Relaxed point defects in AsS2ClZn4 (I-4)

Each is one defect in a periodic cell, named by the atoms that it adds and removes. Nearby atoms may have rearranged, and its site needn't be the most stable one. Unless it was free, the lattice is the bulk crystal's, which may come from another functional.

One Cl vacancy (As6Cl5S12Zn24, charge +1), relaxed in r2SCAN:
47
Lattice="2.7921 -8.3764 -5.4689 2.7921 8.3764 -5.4689 8.3764 -2.7921 5.4689" pbc="T T T"
S 5.563 -2.774 -8.207
Cl 8.373 0.002 -8.198
S 5.566 2.795 -8.2
Zn 6.893 -1.515 -6.784
Zn 4.282 -4.074 -6.739
Zn 4.352 1.504 -6.704
S 5.545 -5.576 -5.456
As 8.368 -2.822 -5.496
S 5.596 -0.053 -5.485
S 11.15 0.003 -5.468
As 2.807 2.753 -5.451
As 8.355 2.829 -5.441
Zn 7.291 1.044 -4.404
Zn 3.894 4.52 -4.409
Zn 4.044 -6.848 -4.195
Zn 7.1 -4.343 -4.225
Zn 12.657 -4.267 -4.179
Zn 4.095 -1.311 -4.195
Zn 9.702 -1.335 -4.202
S 2.753 -0.022 -2.772
S 8.369 -5.575 -2.732
Cl 5.583 -2.801 -2.726
Cl 11.174 -2.795 -2.715
S 8.418 -0.047 -2.737
Cl 11.153 2.785 -2.729
Zn 9.692 -9.813 -1.266
Zn 4.031 -4.311 -1.261
Zn 1.474 -1.289 -1.295
Zn 7.082 -1.324 -1.3
Zn 9.691 1.27 -1.28
Zn 7.094 -6.839 -1.238
Zn 9.627 -4.3 -1.233
Zn 3.813 1.091 -1.076
Zn 7.353 4.498 -1.09
As 11.159 -11.159 -0.002
As 11.16 -5.581 0.002
S 2.793 -2.757 -0.023
S 8.351 -2.791 0.002
As 5.609 0.028 -0.044
S 8.418 2.782 -0.001
Zn 9.887 -7.121 1.234
Zn 4.308 -1.482 1.243
Zn 6.845 1.576 1.234
Zn 6.894 -4.071 1.298
Zn 9.83 -1.504 1.264
S 5.63 -2.722 2.715
Cl 8.377 0.027 2.721

One Cl vacancy (As6Cl5S12Zn24, charge -1), relaxed in r2SCAN:
47
Lattice="2.7921 -8.3764 -5.4689 2.7921 8.3764 -5.4689 8.3764 -2.7921 5.4689" pbc="T T T"
S 5.619 -2.795 -8.207
Cl 8.365 -0.014 -8.192
Zn 4.414 -4.126 -6.681
Zn 6.868 -1.479 -6.705
Zn 4.391 1.489 -6.734
S 5.729 -5.675 -5.617
As 8.354 -2.83 -5.45
S 5.57 5.573 -5.481
S 5.606 0.008 -5.44
S 11.141 -0.015 -5.437
As 8.167 2.687 -5.268
Zn 4.16 -6.823 -4.345
Zn 4.024 -1.247 -4.302
Zn 4.022 4.327 -4.286
Zn 7.027 -4.361 -4.212
Zn 12.686 -4.299 -4.189
Zn 9.548 -1.21 -4.21
Zn 6.52 1.642 -3.685
S 2.847 -5.614 -2.783
S 8.275 -5.637 -2.684
Cl 5.564 -2.917 -2.73
Cl 11.152 -2.843 -2.741
S 2.878 0.005 -2.732
S 8.296 0.044 -2.734
Cl 11.181 2.745 -2.727
Zn 4.727 1.487 -1.908
Zn 9.671 -9.839 -1.276
Zn 9.642 -4.374 -1.293
Zn 4.11 -4.321 -1.263
Zn 1.575 -1.227 -1.266
Zn 9.627 1.248 -1.285
Zn 7.234 4.395 -1.151
Zn 6.985 -6.851 -1.106
Zn 7.206 -1.228 -1.132
As 5.525 0.036 -0.087
As 11.182 -5.649 -0.041
S 8.395 -2.864 0.021
As 11.173 -0.047 -0.042
S 8.384 2.77 0.042
Zn 6.756 -4.062 1.179
Zn 4.266 -1.471 1.209
Zn 9.881 -7.119 1.274
Zn 9.948 -1.598 1.259
Zn 6.786 1.502 1.253
S 5.572 -2.731 2.717
Cl 8.365 -0.032 2.708
As 8.373 -2.791 5.45

One S vacancy (As6Cl6S11Zn24, charge +2), relaxed in r2SCAN:
47
Lattice="2.7921 -8.3764 -5.4689 2.7921 8.3764 -5.4689 8.3764 -2.7921 5.4689" pbc="T T T"
S 5.598 -2.84 -8.294
Zn 7.24 -1.806 -7.164
Zn 3.936 1.794 -7.207
Zn 4.39 -4.112 -6.758
S 5.601 -5.584 -5.464
As 8.321 2.747 -5.542
S 5.567 5.592 -5.476
As 8.354 -2.734 -5.389
As 2.839 2.677 -5.392
Zn 4.043 -6.838 -4.293
Zn 12.7 -4.321 -4.263
Zn 9.654 -1.14 -4.271
Zn 4.119 4.274 -4.28
Zn 7.078 -4.321 -4.216
Zn 3.803 -1.644 -3.823
Zn 7.376 1.656 -3.748
Cl 5.559 -8.399 -2.783
S 2.787 -5.513 -2.847
Cl 11.135 -2.741 -2.809
Cl 11.177 2.76 -2.75
S 8.374 -5.546 -2.735
Cl 5.541 -2.802 -2.683
S 2.782 -0.005 -2.675
S 8.43 -0.005 -2.653
S 8.36 5.549 -2.733
Cl 5.614 2.801 -2.64
Zn 9.642 -9.869 -1.318
Zn 7.131 -6.858 -1.277
Zn 3.959 -4.326 -1.228
Zn 9.603 -4.252 -1.25
Zn 1.458 -1.297 -1.239
Zn 7.124 -1.258 -1.18
Zn 4.063 1.238 -1.178
Zn 9.715 1.263 -1.145
Zn 7.15 4.361 -1.136
As 11.244 -5.518 -0.152
S 8.393 -8.342 -0.053
As 11.127 -11.148 -0.028
S 8.343 -2.819 0.034
S 8.386 2.772 0.034
As 5.605 0.002 0.057
Zn 9.902 -7.006 1.115
Zn 6.812 -4.106 1.233
Zn 4.336 -1.57 1.231
Zn 9.847 -1.597 1.286
Zn 6.888 1.521 1.313
Cl 8.433 -0.003 2.745

One S vacancy (As6Cl6S11Zn24, charge -2), relaxed in r2SCAN:
47
Lattice="2.7921 -8.3764 -5.4689 2.7921 8.3764 -5.4689 8.3764 -2.7921 5.4689" pbc="T T T"
S 5.527 -2.847 -8.365
Zn 6.257 -1.031 -6.808
Zn 4.813 0.999 -6.802
Zn 4.363 -3.941 -6.697
As 8.082 -2.467 -5.638
As 3.044 2.501 -5.628
S 5.623 -5.501 -5.457
S 5.579 5.541 -5.446
As 3.083 -2.469 -5.343
As 8.119 2.455 -5.281
Zn 12.596 -4.328 -4.299
Zn 9.619 -1.185 -4.338
Zn 4.102 -6.799 -4.248
Zn 7.118 -4.115 -4.196
Zn 4.623 -0.729 -4.192
Zn 6.651 0.658 -4.162
Zn 4.047 4.165 -4.245
Cl 10.96 -2.894 -2.98
Cl 5.731 -8.248 -2.879
S 2.824 -5.527 -2.801
S 8.374 -5.508 -2.718
S 8.446 -0.101 -2.653
S 2.805 0.027 -2.664
Cl 11.177 2.769 -2.702
S 8.341 5.591 -2.716
Cl 5.485 2.93 -2.601
Cl 5.675 -2.995 -2.495
Zn 9.675 -9.837 -1.285
Zn 7.019 -6.8 -1.245
Zn 4.052 -4.439 -1.165
Zn 9.752 -4.305 -1.234
Zn 7.163 -1.382 -1.207
Zn 1.551 -1.279 -1.218
Zn 9.746 1.125 -1.19
Zn 4.081 1.336 -1.228
Zn 6.904 4.45 -1.225
S 8.313 2.778 -0.104
As 11.164 -11.151 -0.003
S 8.463 -8.253 -0.027
As 5.626 -0.012 -0.028
S 8.31 -2.948 0.113
Zn 10.079 -6.923 1.189
Zn 10 -1.674 1.156
Zn 4.307 -1.506 1.234
Zn 6.683 -4.28 1.306
Zn 6.846 1.54 1.272
Cl 8.361 0.087 2.755

One S vacancy (As6Cl6S11Zn24, charge -1, atomic moments summing to 0.5 μB), relaxed in r2SCAN:
47
Lattice="2.7921 -8.3764 -5.4689 2.7921 8.3764 -5.4689 8.3764 -2.7921 5.4689" pbc="T T T"
S 5.541 -2.762 -8.293
Zn 4.352 -3.996 -6.722
Zn 6.335 -1.146 -6.632
Zn 4.712 1.144 -6.637
As 8.139 -2.532 -5.567
As 2.946 2.592 -5.564
S 5.619 -5.521 -5.461
S 5.579 5.549 -5.464
As 3.024 -2.56 -5.373
As 8.177 2.518 -5.334
Zn 4.495 -0.795 -4.379
Zn 12.633 -4.299 -4.309
Zn 9.666 -1.214 -4.292
Zn 6.755 0.737 -4.333
Zn 4.127 -6.841 -4.243
Zn 7.091 -4.165 -4.169
Zn 4.045 4.236 -4.215
Cl 11.049 -2.86 -2.899
Cl 5.667 -8.294 -2.816
S 2.828 -5.608 -2.755
S 8.374 -5.525 -2.717
S 8.372 -0.093 -2.704
S 2.882 0.021 -2.732
Cl 11.18 2.751 -2.714
S 8.346 5.592 -2.723
Cl 5.642 -2.936 -2.556
Cl 5.496 2.911 -2.648
Zn 9.68 -9.844 -1.286
Zn 7.053 -6.835 -1.257
Zn 1.588 -1.276 -1.276
Zn 6.93 4.428 -1.25
Zn 4.067 -4.4 -1.194
Zn 9.728 -4.307 -1.242
Zn 7.128 -1.377 -1.206
Zn 9.672 1.161 -1.232
Zn 4.097 1.344 -1.238
As 0.034 0.015 -0.05
S 8.322 2.805 -0.09
S 8.466 -8.281 -0.007
As 5.611 -0.005 -0.008
S 8.312 -2.931 0.091
Zn 10.044 -6.985 1.247
Zn 9.946 -1.652 1.188
Zn 4.289 -1.504 1.245
Zn 6.725 -4.249 1.318
Zn 6.853 1.546 1.266
Cl 8.375 0.091 2.743

One As vacancy (As5Cl6S12Zn24, charge +3), relaxed in r2SCAN:
47
Lattice="2.7921 -8.3764 -5.4689 2.7921 8.3764 -5.4689 8.3764 -2.7921 5.4689" pbc="T T T"
Cl 8.318 -0.006 -8.255
S 5.616 -2.772 -8.195
S 5.569 2.759 -8.196
Zn 6.805 -1.46 -6.661
Zn 4.335 1.495 -6.658
Zn 4.372 -4.029 -6.632
S 5.609 -5.607 -5.476
As 8.353 -2.768 -5.491
As 2.811 -2.747 -5.463
S 5.579 0.023 -5.409
S 11.206 -0.029 -5.45
As 8.373 2.778 -5.437
S 5.55 5.548 -5.428
Zn 7.096 -4.263 -4.197
Zn 4.092 -1.24 -4.182
Zn 9.594 -1.244 -4.244
Zn 7.08 1.286 -4.167
Zn 4.041 4.232 -4.18
Zn 12.234 -4.66 -3.764
Zn 4.546 -6.531 -3.744
S 8.376 -5.59 -2.762
Cl 11.26 -2.806 -2.796
S 8.388 5.541 -2.754
Cl 5.551 -2.81 -2.724
S 2.74 0.032 -2.713
S 8.392 0.018 -2.744
Cl 5.56 2.806 -2.707
Zn 9.305 -9.444 -1.751
Zn 1.848 -1.737 -1.686
Zn 9.61 -4.343 -1.251
Zn 7.124 -1.295 -1.317
Zn 7.041 4.32 -1.273
Zn 7.186 -6.788 -1.17
Zn 4.086 -4.314 -1.233
Zn 9.638 1.236 -1.238
Zn 4.098 1.253 -1.249
S 8.377 -2.803 -0.059
S 8.383 2.822 -0.053
As 5.616 -0.033 -0.031
As 11.148 -0.027 0.003
Zn 9.99 -7.153 1.179
Zn 6.884 -4.025 1.178
Zn 4.341 -1.56 1.178
Zn 9.857 -1.57 1.193
Zn 6.811 1.573 1.162
Cl 8.412 -5.529 2.78
Cl 8.365 -0.065 2.793

One As vacancy (As5Cl6S12Zn24, charge -3), relaxed in r2SCAN:
47
Lattice="2.7921 -8.3764 -5.4689 2.7921 8.3764 -5.4689 8.3764 -2.7921 5.4689" pbc="T T T"
S 5.568 -2.551 -8.318
Cl 8.522 -0.121 -8.098
Zn 4.404 -3.896 -6.843
Zn 4.35 1.569 -6.751
Zn 6.897 -1.519 -6.747
Zn 12.517 -1.862 -5.889
S 5.607 -5.464 -5.596
As 8.403 -2.811 -5.458
S 5.56 -0.012 -5.464
As 2.809 2.805 -5.465
S 11.096 0.018 -5.365
S 5.723 5.488 -5.361
Zn 3.7 -7.057 -5.14
Zn 7.128 -4.377 -4.263
Zn 3.963 -1.198 -4.196
Zn 7.047 1.297 -4.213
Zn 3.987 4.451 -4.239
Zn 9.636 -1.292 -4.135
S 2.828 -5.68 -2.839
Cl 11.057 2.664 -2.823
S 8.382 -5.607 -2.723
Cl 5.582 -2.789 -2.73
S 2.703 -0.021 -2.655
S 8.278 -0.029 -2.726
Cl 5.58 2.73 -2.742
Cl 11.018 -2.674 -2.615
Zn 7.087 -6.943 -1.267
Zn 3.992 -4.421 -1.3
Zn 9.626 1.24 -1.297
Zn 4.018 1.289 -1.255
Zn 9.645 -4.257 -1.249
Zn 7.02 -1.299 -1.222
Zn 7.216 4.335 -1.215
Zn 1.51 -0.981 -0.455
As 5.584 -5.607 -0.03
As 11.166 -5.584 -0.013
S 8.343 -2.781 0.038
S 8.351 2.714 -0.045
As 5.519 -0.008 0.055
Zn 10.342 4.234 0.27
Zn 9.884 -7.127 1.273
Zn 6.84 -4.108 1.301
Zn 9.904 -1.497 1.305
Zn 6.911 1.47 1.267
Zn 4.41 -1.618 1.384
Cl 8.508 0.139 2.661
S 5.764 -2.779 2.852

One As vacancy (As5Cl6S12Zn24, charge +1), relaxed in r2SCAN:
47
Lattice="2.7921 -8.3764 -5.4689 2.7921 8.3764 -5.4689 8.3764 -2.7921 5.4689" pbc="T T T"
S 5.514 -2.566 -8.403
S 5.572 2.764 -8.186
Zn 4.237 -3.939 -6.935
Zn 6.749 -1.54 -6.73
Zn 4.232 1.437 -6.745
Zn 12.377 -2.147 -6.083
S 5.544 -5.525 -5.584
As 8.356 -2.774 -5.537
S 11.232 -0.133 -5.455
S 5.541 0.002 -5.464
As 8.436 2.729 -5.436
S 5.622 5.58 -5.415
Zn 12.764 -4.001 -4.574
Zn 7.118 -4.311 -4.267
Zn 9.622 -1.283 -4.192
Zn 4.039 -1.239 -4.208
Zn 7.054 1.265 -4.214
Zn 3.977 4.367 -4.244
Zn 4.469 -6.519 -3.884
Cl 5.507 -8.312 -2.826
Cl 5.537 2.78 -2.762
S 8.373 -5.572 -2.747
Cl 5.534 -2.812 -2.712
Cl 11.08 -2.757 -2.696
S 8.316 -0.024 -2.749
S 2.732 0.062 -2.715
S 8.432 5.558 -2.638
Zn 1.825 -1.667 -1.61
Zn 7.059 -1.306 -1.267
Zn 7.03 4.22 -1.319
Zn 7.255 -6.874 -1.181
Zn 4.124 -4.344 -1.206
Zn 9.603 -4.27 -1.236
Zn 9.502 1.193 -1.178
Zn 4.081 1.268 -1.222
As 11.163 -5.559 -0.016
S 8.334 -2.776 0.024
As 5.611 0.019 0.032
As 11.16 0.004 -0.026
S 8.361 2.812 -0.014
Zn 9.955 -7.198 1.144
Zn 6.839 -4.04 1.278
Zn 4.433 -1.533 1.315
Zn 9.795 -1.434 1.253
Zn 6.93 1.522 1.301
Cl 8.459 0.067 2.728
Cl 8.459 -5.515 2.797

One As vacancy (As5Cl6S12Zn24, charge -1), relaxed in r2SCAN:
47
Lattice="2.7921 -8.3764 -5.4689 2.7921 8.3764 -5.4689 8.3764 -2.7921 5.4689" pbc="T T T"
S 5.54 -2.494 -8.425
Cl 8.52 -0.106 -8.059
Zn 4.312 -3.881 -6.92
Zn 6.872 -1.509 -6.752
Zn 4.378 1.517 -6.773
Zn 12.193 -2.177 -6.005
S 5.567 -5.408 -5.618
As 8.379 -2.828 -5.493
S 5.557 -0.034 -5.461
As 2.832 2.801 -5.539
S 11.212 -0.094 -5.417
Zn 4.153 -7.139 -4.591
Zn 12.644 -4.001 -4.547
Zn 3.97 4.481 -4.361
Zn 7.091 1.245 -4.252
Zn 7.091 -4.336 -4.23
Zn 9.624 -1.304 -4.168
Zn 3.973 -1.223 -4.175
S 2.914 -5.811 -2.927
Cl 11.08 2.704 -2.771
Cl 5.584 2.773 -2.761
S 8.369 -5.607 -2.735
Cl 5.547 -2.801 -2.735
S 8.297 -0.043 -2.738
S 2.747 0.081 -2.687
S 8.454 5.511 -2.653
Cl 11.022 -2.741 -2.61
Zn 4.08 -4.379 -1.389
Zn 9.661 1.268 -1.354
Zn 4.087 1.41 -1.291
Zn 7.074 4.193 -1.286
Zn 7.154 -6.947 -1.237
Zn 9.569 -4.284 -1.21
Zn 7.045 -1.261 -1.185
Zn 1.898 -0.634 -0.525
S 2.829 -2.775 -0.054
As 5.59 -5.612 -0.041
As 11.153 -5.562 -0.016
As 5.496 0.019 0.044
S 8.362 2.701 -0.042
S 8.328 -2.769 0.068
Zn 9.979 -7.203 1.204
Zn 6.886 -4.166 1.32
Zn 4.367 -1.609 1.35
Zn 9.884 -1.44 1.263
Zn 6.909 1.461 1.282
Cl 8.502 0.11 2.695

One As vacancy (As5Cl6S12Zn24, charge +2, atomic moments summing to 0.5 μB), relaxed in r2SCAN:
47
Lattice="2.7921 -8.3764 -5.4689 2.7921 8.3764 -5.4689 8.3764 -2.7921 5.4689" pbc="T T T"
S 5.638 -2.798 -8.172
Cl 8.348 -0.023 -8.234
S 5.578 2.649 -8.231
Zn 6.841 -1.467 -6.666
Zn 4.375 -4.078 -6.65
Zn 4.325 1.486 -6.645
S 5.649 -5.612 -5.483
As 8.387 -2.751 -5.47
As 2.842 -2.716 -5.528
S 5.626 0.038 -5.42
S 5.49 5.592 -5.408
Zn 9.627 -1.179 -4.264
Zn 7.094 -4.221 -4.181
Zn 4.097 -1.189 -4.226
Zn 7.111 1.323 -4.159
Zn 4.091 4.229 -4.181
Zn 4.585 -6.568 -3.767
Zn 12.215 -4.708 -3.692
S 8.352 -5.578 -2.753
Cl 5.592 -2.791 -2.774
Cl 11.245 -2.795 -2.808
S 2.738 -0.03 -2.717
S 8.388 0.022 -2.729
Cl 5.596 2.797 -2.682
Cl 10.863 2.918 -2.653
Zn 2.091 -2.203 -2.147
Zn 9.276 -9.383 -1.682
Zn 3.947 -4.28 -1.255
Zn 9.597 -4.32 -1.269
Zn 7.12 -1.3 -1.312
Zn 4.077 1.185 -1.276
Zn 9.666 1.272 -1.25
Zn 7.08 4.334 -1.248
Zn 7.168 -6.734 -1.12
As 5.511 -5.524 -0.016
S 8.372 -2.806 -0.046
As 5.595 -0.067 -0.016
As 11.148 -0.023 0.02
S 8.363 2.803 0.004
S 8.452 -8.279 0.088
Zn 6.75 1.585 1.147
Zn 6.854 -4.03 1.203
Zn 4.298 -1.592 1.195
Zn 9.9 -1.611 1.205
Zn 10.057 -6.974 1.358
S 5.598 -2.784 2.751
Cl 8.371 -0.099 2.82

One As vacancy (As5Cl6S12Zn24, charge -2, atomic moments summing to 0.5 μB), relaxed in r2SCAN:
47
Lattice="2.7921 -8.3764 -5.4689 2.7921 8.3764 -5.4689 8.3764 -2.7921 5.4689" pbc="T T T"
S 5.588 -2.53 -8.384
Cl 8.53 -0.12 -8.079
Zn 4.339 -3.874 -6.902
Zn 4.326 1.524 -6.788
Zn 6.9 -1.504 -6.75
Zn 12.405 -2.015 -5.939
S 5.546 -5.434 -5.62
As 8.388 -2.836 -5.483
S 5.551 -0.018 -5.474
As 2.822 2.793 -5.484
S 11.153 -0.044 -5.398
Zn 3.801 -7.068 -4.856
Zn 7.086 -4.368 -4.258
Zn 4.033 4.421 -4.277
Zn 9.621 -1.309 -4.159
Zn 3.957 -1.198 -4.191
Zn 7.053 1.275 -4.234
S 2.848 -5.733 -2.887
Cl 11.099 2.673 -2.787
S 8.373 -5.603 -2.739
Cl 5.562 -2.803 -2.732
S 8.282 -0.037 -2.738
Cl 5.579 2.751 -2.749
Cl 11.008 -2.699 -2.628
S 2.691 0.001 -2.644
Zn 4.045 -4.404 -1.352
Zn 7.117 -6.943 -1.26
Zn 9.647 1.231 -1.321
Zn 7.167 4.265 -1.251
Zn 9.603 -4.258 -1.241
Zn 7.024 -1.28 -1.209
Zn 4.01 1.328 -1.25
Zn 1.641 -0.814 -0.441
S 8.411 2.731 -0.051
As 5.589 -5.612 -0.029
As 11.148 -5.565 -0.016
S 2.899 -2.833 0.031
As 5.517 0.024 0.049
S 8.327 -2.776 0.052
Zn 10.299 4.283 0.564
Zn 6.931 1.501 1.248
Zn 9.889 -7.128 1.26
Zn 6.866 -4.136 1.319
Zn 9.885 -1.483 1.299
Zn 4.406 -1.6 1.377
Cl 8.493 0.129 2.682
S 5.737 -2.81 2.851

One Zn vacancy (As6Cl6S12Zn23, charge -2), relaxed in r2SCAN:
47
Lattice="2.7921 -8.3764 -5.4689 2.7921 8.3764 -5.4689 8.3764 -2.7921 5.4689" pbc="T T T"
S 5.583 -2.748 -8.231
Cl 8.504 -0.113 -8.113
Zn 6.891 -1.485 -6.759
Zn 4.392 -4.059 -6.704
Zn 4.354 1.6 -6.746
S 5.529 -5.616 -5.502
S 5.567 0.001 -5.476
S 11.167 -0.028 -5.465
As 8.359 -2.797 -5.447
As 2.972 -8.116 -5.184
Zn 12.816 -4.295 -4.454
Zn 7.089 -4.45 -4.353
Zn 7.108 1.268 -4.252
Zn 4.042 -1.286 -4.223
Zn 9.684 -1.301 -4.187
Zn 4.061 4.352 -4.223
S 2.816 -5.611 -2.758
S 8.376 -5.607 -2.758
Cl 5.628 2.801 -2.763
Cl 5.576 -2.751 -2.749
Cl 11.062 -2.739 -2.685
S 2.763 -0.021 -2.734
S 8.365 -0.003 -2.747
Cl 11.101 2.809 -2.733
Zn 7.092 -6.927 -1.287
Zn 3.96 -4.348 -1.27
Zn 9.64 -4.283 -1.292
Zn 7.052 -1.314 -1.304
Zn 9.656 1.294 -1.29
Zn 7.088 4.321 -1.265
Zn 3.983 1.285 -1.206
Zn 9.692 -10.066 -1.116
Zn 1.436 -1.151 -1.098
As 5.583 -5.581 -0.055
As 11.149 -5.594 -0.041
S 2.799 -2.77 0.02
S 8.352 -2.791 -0.007
As 5.574 -0.004 -0.02
As 11.154 0.003 0.012
S 8.368 2.791 -0.022
Zn 9.977 -7.207 1.234
Zn 6.869 -4.109 1.255
Zn 4.294 -1.483 1.316
Zn 9.862 -1.511 1.278
Zn 6.893 1.479 1.263
S 5.62 -2.807 2.738
Cl 8.385 0.021 2.679

One Zn vacancy (As6Cl6S12Zn23, charge -1, atomic moments summing to 0.5 μB), relaxed in r2SCAN:
47
Lattice="2.7921 -8.3764 -5.4689 2.7921 8.3764 -5.4689 8.3764 -2.7921 5.4689" pbc="T T T"
S 5.627 2.685 -8.263
S 5.602 -2.743 -8.196
Cl 8.464 -0.125 -8.145
Zn 4.413 -4.065 -6.667
Zn 6.908 -1.467 -6.727
Zn 4.371 1.623 -6.709
S 5.487 -5.675 -5.487
As 13.918 -2.783 -5.49
S 5.577 0.009 -5.464
As 8.345 -2.821 -5.427
S 11.145 0.024 -5.437
Zn 7.042 -4.469 -4.347
Zn 12.652 -4.28 -4.155
Zn 4.077 -1.301 -4.229
Zn 9.657 -1.298 -4.196
Zn 7.113 1.267 -4.241
Zn 4.067 4.346 -4.207
S 8.359 -5.61 -2.76
S 2.802 0.008 -2.761
Cl 5.561 -2.755 -2.743
Cl 11.141 -2.797 -2.714
S 8.394 0.02 -2.733
Cl 5.623 2.833 -2.744
Zn 9.632 -9.79 -1.259
Zn 7.051 -6.915 -1.31
Zn 3.999 -4.384 -1.327
Zn 9.624 -4.33 -1.27
Zn 7.088 -1.3 -1.293
Zn 9.678 1.327 -1.266
Zn 7.097 4.339 -1.255
Zn 1.626 -1.217 -1.18
Zn 4.017 1.324 -1.233
As 5.587 -5.572 -0.027
As 11.162 -5.602 -0.026
S 2.821 -2.801 0.015
S 8.366 -2.803 -0.015
As 5.575 -0.003 -0.041
As 11.155 0.018 0.024
S 8.384 2.818 0.009
Zn 9.866 -1.526 1.245
Zn 6.859 1.508 1.229
Zn 10.01 -7.209 1.26
Zn 6.889 -4.1 1.275
Zn 4.299 -1.48 1.306
S 5.631 -2.781 2.747
Cl 8.335 -0.009 2.713
Cl 8.356 -5.499 2.798

One interstitial Cl atom (As6Cl7S12Zn24, charge +1), relaxed in r2SCAN:
49
Lattice="2.7921 -8.3764 -5.4689 2.7921 8.3764 -5.4689 8.3764 -2.7921 5.4689" pbc="T T T"
S 5.575 -2.709 -8.247
S 5.521 2.853 -8.193
Zn 4.337 -3.963 -6.742
Zn 6.822 -1.451 -6.743
Zn 4.256 1.554 -6.737
As 8.425 -2.708 -5.568
As 2.833 -2.74 -5.454
S 5.587 0.083 -5.499
S 5.485 -5.477 -5.324
Zn 7.291 -4.332 -4.34
Zn 12.647 -4.269 -4.269
Zn 9.659 -1.197 -4.254
Zn 7.169 1.341 -4.343
Zn 4.073 4.444 -4.28
Zn 3.952 -6.829 -4.154
Zn 4.185 -1.252 -4.237
Cl 5.918 3.367 -3.212
S 2.637 -0.093 -2.86
Cl 5.582 -8.334 -2.821
S 8.516 -5.575 -2.831
Cl 5.641 -2.685 -2.768
Cl 11.172 -2.74 -2.769
S 8.354 0.045 -2.793
Zn 7.241 -1.439 -1.39
Zn 1.319 -1.317 -1.378
Zn 7.153 4.432 -1.411
Zn 9.622 -9.81 -1.263
Zn 7.218 -6.776 -1.341
Zn 9.781 -4.283 -1.344
Zn 4.043 -4.239 -1.292
Cl 5.516 1.28 -1.317
Zn 9.633 1.311 -1.314
Zn 3.239 1.377 -1.341
As 5.643 -5.53 -0.157
S 2.738 -2.675 -0.159
S 8.465 -2.859 -0.083
S 8.379 2.859 -0.101
As 11.132 -11.115 -0.04
S 8.376 -8.3 -0.029
As 11.159 0.09 -0.018
As 5.948 -0.271 0.271
Zn 9.883 -1.492 1.117
Zn 9.9 -7.062 1.216
Zn 6.861 -4.017 1.158
Zn 4.096 -1.462 1.23
Zn 7.148 1.52 1.352
S 5.664 -2.613 2.592
Cl 8.309 -5.556 2.671
Cl 8.518 0.047 2.805

One interstitial Cl atom (As6Cl7S12Zn24, charge -1), loosely relaxed in r2SCAN:
49
Lattice="2.7921 -8.3764 -5.4689 2.7921 8.3764 -5.4689 8.3764 -2.7921 5.4689" pbc="T T T"
S 5.586 2.764 -8.208
S 6.021 -2.662 -8.077
Zn 4.272 1.571 -6.679
Zn 4.606 -3.801 -6.603
Zn 7.067 -1.291 -6.598
S 5.566 -5.593 -5.457
As 8.431 -2.774 -5.394
As 2.874 -2.734 -5.385
S 5.589 0.076 -5.419
As 13.88 -2.971 -5.344
Zn 4.002 -6.894 -4.272
Zn 7.049 -4.269 -4.197
Zn 9.8 -1.312 -4.18
Zn 7.164 1.285 -4.209
Zn 4.126 4.343 -4.221
Zn 12.675 -4.621 -4.145
Zn 4.099 -1.201 -4.132
Cl 11.6 -6.491 -3.122
S 8.251 5.551 -2.857
Cl 5.674 -8.31 -2.754
S 8.351 -5.554 -2.789
S 8.434 -0.035 -2.789
Cl 5.535 2.753 -2.81
Cl 5.593 -2.785 -2.726
Cl 11.213 -2.758 -2.666
S 2.783 0.014 -2.704
Zn 6.887 4.353 -1.482
Zn 7.172 -6.888 -1.289
Zn 9.724 -4.373 -1.317
Zn 4.093 -4.338 -1.285
Zn 1.477 -1.279 -1.261
Zn 7.176 -1.274 -1.275
Zn 4.042 1.286 -1.252
Zn 9.637 1.309 -1.319
Zn 9.542 -10.159 -1.199
S 8.293 2.926 -0.432
S 8.412 -2.864 -0.121
S 2.831 -2.795 -0.077
As 5.649 0.054 -0.066
S 8.444 -8.41 -0.033
As 5.637 -5.605 -0.039
As 11.114 0.059 0.044
Zn 6.869 1.735 1.032
Zn 4.34 -1.469 1.143
Zn 9.954 -7.125 1.21
Zn 6.872 -4.026 1.191
Zn 9.856 -1.574 1.236
Cl 8.423 -5.592 2.671
Cl 8.147 -0.911 2.661

One interstitial S atom (As6Cl6S13Zn24, charge -2), relaxed in r2SCAN:
49
Lattice="2.7921 -8.3764 -5.4689 2.7921 8.3764 -5.4689 8.3764 -2.7921 5.4689" pbc="T T T"
S 6.184 -2.711 -7.984
Zn 4.459 -3.874 -6.797
Zn 4.293 1.579 -6.712
Zn 7.124 -1.284 -6.528
S 5.512 -5.579 -5.484
As 2.879 -2.733 -5.419
S 5.593 0.076 -5.43
As 13.832 -3.041 -5.291
As 8.47 -2.791 -5.345
Zn 3.994 -6.928 -4.304
Zn 4.106 4.391 -4.257
Zn 7.042 -4.314 -4.237
Zn 7.143 1.291 -4.186
Zn 12.787 -4.752 -4.055
Zn 9.822 -1.34 -4.113
Zn 4.087 -1.2 -4.145
Cl 5.487 2.714 -2.883
S 8.203 5.581 -2.873
S 2.821 -5.603 -2.767
S 8.343 -5.544 -2.766
S 8.411 -0.049 -2.786
Cl 5.682 -8.282 -2.738
Cl 5.591 -2.769 -2.73
S 2.783 0.024 -2.7
Cl 11.204 -2.701 -2.612
Zn 6.791 4.348 -1.553
Zn 7.172 -6.879 -1.274
Zn 9.706 -4.358 -1.298
Zn 4.115 -4.323 -1.305
Zn 1.435 -1.268 -1.279
Zn 9.558 1.317 -1.273
Zn 9.482 -10.233 -1.153
Zn 7.151 -1.245 -1.241
Zn 4.031 1.301 -1.229
S 8.2 2.949 -0.557
S 2.842 -2.77 -0.118
S 8.403 -2.829 -0.08
S 8.431 -8.422 -0.009
As 5.627 -5.6 -0.019
As 5.669 0.131 -0.019
As 11.141 0.076 -0.01
Zn 4.338 -1.427 1.107
Zn 7.005 1.752 1.131
Zn 9.961 -7.107 1.194
Zn 6.857 -4.011 1.218
Zn 9.856 -1.49 1.262
S 9.008 1.777 2.135
Cl 8.427 -5.551 2.641
Cl 8.192 -0.957 2.815
